Relaxed surfaces of Ba5Ta4O15 (P-3m1)

Miller indices refer to the conventional cell with roughly a = 5.8 Å, c = 11.8 Å. A slab's termination, or an adsorbate's site, needn't be the most stable one. Unless it was free, the lattice is the bulk crystal's, which may come from another functional.

A (0001) slab (10 Ba, 30 O and 8 Ta atoms), relaxed in r2SCAN with the first 28 atoms held:
48
Lattice="5.7904 0 0 -2.8952 5.0146 0 0 0 37.952" pbc="T T F"
Ba 0 0 13.045
O 2.895 0 13.045
O -1.448 2.507 13.045
O 1.448 2.507 13.045
Ta 2.895 1.672 14.271
O 1.468 0.847 15.296
O 4.323 0.847 15.296
O 2.895 3.32 15.296
Ba 0 3.343 15.555
Ta 0 0 16.752
O 0 1.635 17.609
O -1.48 4.197 17.609
O 1.48 4.197 17.609
Ba 2.895 1.672 18.19
Ba 0 3.343 19.762
O 1.416 0.817 20.343
O 4.375 0.817 20.343
O 2.895 3.38 20.343
Ta 0 0 21.2
Ba 2.895 1.672 22.397
O 0 1.695 22.656
O -1.428 4.167 22.656
O 1.428 4.167 22.656
Ta 0 3.343 23.681
Ba 0 0 24.907
O 2.895 0 24.907
O -1.448 2.507 24.907
O 1.448 2.507 24.907
Ba 0 3.343 8.155
O 1.409 0.813 8.448
O 4.382 0.813 8.448
O 2.895 3.388 8.448
Ta 0 0 9.305
Ba 2.895 1.672 10.47
O 0 1.71 10.771
O -1.414 4.16 10.771
O 1.414 4.16 10.771
Ta 0 3.343 11.829
Ta 2.895 1.672 26.123
O 1.481 0.855 27.181
O 4.31 0.855 27.181
O 2.895 3.305 27.181
Ba 0 3.343 27.482
Ta 0 0 28.647
O 0 1.627 29.504
O -1.487 4.201 29.504
O 1.487 4.201 29.504
Ba 2.895 1.672 29.797
